Relaxed crystal structures

BaZnGe3 (I4mm), relaxed in r2SCAN:
{"group": "I4mm", "cell": {"a": 4.739, "c": 10.049}, "sites": [["Ba", "2a", 0, 0, 0], ["Zn", "2a", 0, 0, 0.366], ["Ge", "2a", 0, 0, 0.6236], ["Ge", "4b", 0, 0.5, 0.2498]]}

BaGe3 (P63/mmc), relaxed in r2SCAN:
{"group": "P6_3/mmc", "cell": {"a": 6.849, "c": 5.131}, "sites": [["Ba", "2d", "1/3", "2/3", 0.75], ["Ge", "6h", 0.1254, 0.2508, 0.25]]}

BaRh3Ge2 (P6/mmm), relaxed in r2SCAN:
{"group": "P6/mmm", "cell": {"a": 5.876, "c": 3.671}, "sites": [["Ba", "1a", 0, 0, 0], ["Ge", "2c", "1/3", "2/3", 0], ["Rh", "3g", 0.5, 0, 0.5]]}

BaRu3Ge2 (P6/mmm), relaxed in r2SCAN:
{"group": "P6/mmm", "cell": {"a": 6.184, "c": 3.362}, "sites": [["Ba", "1a", 0, 0, 0], ["Ge", "2c", "1/3", "2/3", 0], ["Ru", "3g", 0.5, 0, 0.5]]}

BaRu3As2 (P6/mmm), no spin, relaxed in r2SCAN:
{"group": "P6/mmm", "cell": {"a": 5.953, "c": 3.583}, "sites": [["Ba", "1a", 0, 0, 0], ["As", "2c", "1/3", "2/3", 0], ["Ru", "3g", 0.5, 0, 0.5]]}

BaRuGe3 (I4mm), relaxed in r2SCAN:
{"group": "I4mm", "cell": {"a": 4.573, "c": 10.253}, "sites": [["Ba", "2a", 0, 0, 0], ["Ru", "2a", 0, 0, 0.3478], ["Ge", "2a", 0, 0, 0.5842], ["Ge", "4b", 0, 0.5, 0.2489]]}

BaGeSi (I41md), relaxed in r2SCAN:
{"group": "I4_1md", "cell": {"a": 4.736, "c": 14.436}, "sites": [["Ba", "4a", 0, 0, 0], ["Si", "4a", 0, 0, 0.4177], ["Ge", "4a", 0, 0, 0.5828]]}

BaAlGe3 (I4mm), relaxed in PBEsol:
{"group": "I4mm", "cell": {"a": 4.832, "c": 9.689}, "sites": [["Ba", "2a", 0, 0, 0], ["Al", "2a", 0, 0, 0.3625], ["Ge", "2a", 0, 0, 0.6315], ["Ge", "4b", 0, 0.5, 0.2487]]}

BaPd2Ge2 (I4/mmm), relaxed in PBEsol:
{"group": "I4/mmm", "cell": {"a": 4.42, "c": 10.84}, "sites": [["Ba", "2a", 0, 0, 0], ["Pd", "4d", 0, 0.5, 0.25], ["Ge", "4e", 0, 0, 0.3591]]}

Ba2Sn3Ge3 (P-6m2), relaxed in r2SCAN:
{"group": "P-6m2", "cell": {"a": 7.092, "c": 5.472}, "sites": [["Ba", "1e", "2/3", "1/3", 0], ["Ba", "1d", "1/3", "2/3", 0.5], ["Ge", "3j", 0.1223, 0.8777, 0], ["Sn", "3k", 0.8618, 0.1382, 0.5]]}

BaSn3 (P63/mmc), relaxed in r2SCAN:
{"group": "P6_3/mmc", "cell": {"a": 7.424, "c": 5.415}, "sites": [["Ba", "2d", "1/3", "2/3", 0.75], ["Sn", "6h", 0.1383, 0.2766, 0.25]]}

BaLaGe6 (P-6m2), relaxed in r2SCAN:
{"group": "P-6m2", "cell": {"a": 6.624, "c": 4.998}, "sites": [["Ba", "1e", "2/3", "1/3", 0], ["La", "1d", "1/3", "2/3", 0.5], ["Ge", "3j", 0.132, 0.868, 0], ["Ge", "3k", 0.8676, 0.1324, 0.5]]}

BaAlGe (P-6m2), relaxed in r2SCAN:
{"group": "P-6m2", "cell": {"a": 4.352, "c": 5.206}, "sites": [["Ba", "1a", 0, 0, 0], ["Al", "1d", "1/3", "2/3", 0.5], ["Ge", "1f", "2/3", "1/3", 0.5]]}

BaAlGe (P63/mmc), relaxed in r2SCAN:
{"group": "P6_3/mmc", "cell": {"a": 4.342, "c": 10.424}, "sites": [["Ba", "2a", 0, 0, 0], ["Al", "2c", "1/3", "2/3", 0.25], ["Ge", "2d", "1/3", "2/3", 0.75]]}

BaRh2Ge2 (I4/mmm), relaxed in PBEsol:
{"group": "I4/mmm", "cell": {"a": 4.168, "c": 11.772}, "sites": [["Ba", "2a", 0, 0, 0], ["Rh", "4d", 0, 0.5, 0.25], ["Ge", "4e", 0, 0, 0.3561]]}

BaCuGe (P63/mmc), relaxed in PBEsol:
{"group": "P6_3/mmc", "cell": {"a": 4.218, "c": 9.739}, "sites": [["Ba", "2a", 0, 0, 0], ["Cu", "2c", "1/3", "2/3", 0.25], ["Ge", "2d", "1/3", "2/3", 0.75]]}

BaPt3Ge2 (P6/mmm), relaxed in r2SCAN:
{"group": "P6/mmm", "cell": {"a": 6.026, "c": 3.765}, "sites": [["Ba", "1a", 0, 0, 0], ["Pt", "3g", 0.5, 0, 0.5], ["Ge", "2c", "1/3", "2/3", 0]]}

BaPd3Ge2 (P6/mmm), relaxed in PBEsol:
{"group": "P6/mmm", "cell": {"a": 5.94, "c": 3.771}, "sites": [["Ba", "1a", 0, 0, 0], ["Ge", "2c", "1/3", "2/3", 0], ["Pd", "3g", 0.5, 0, 0.5]]}
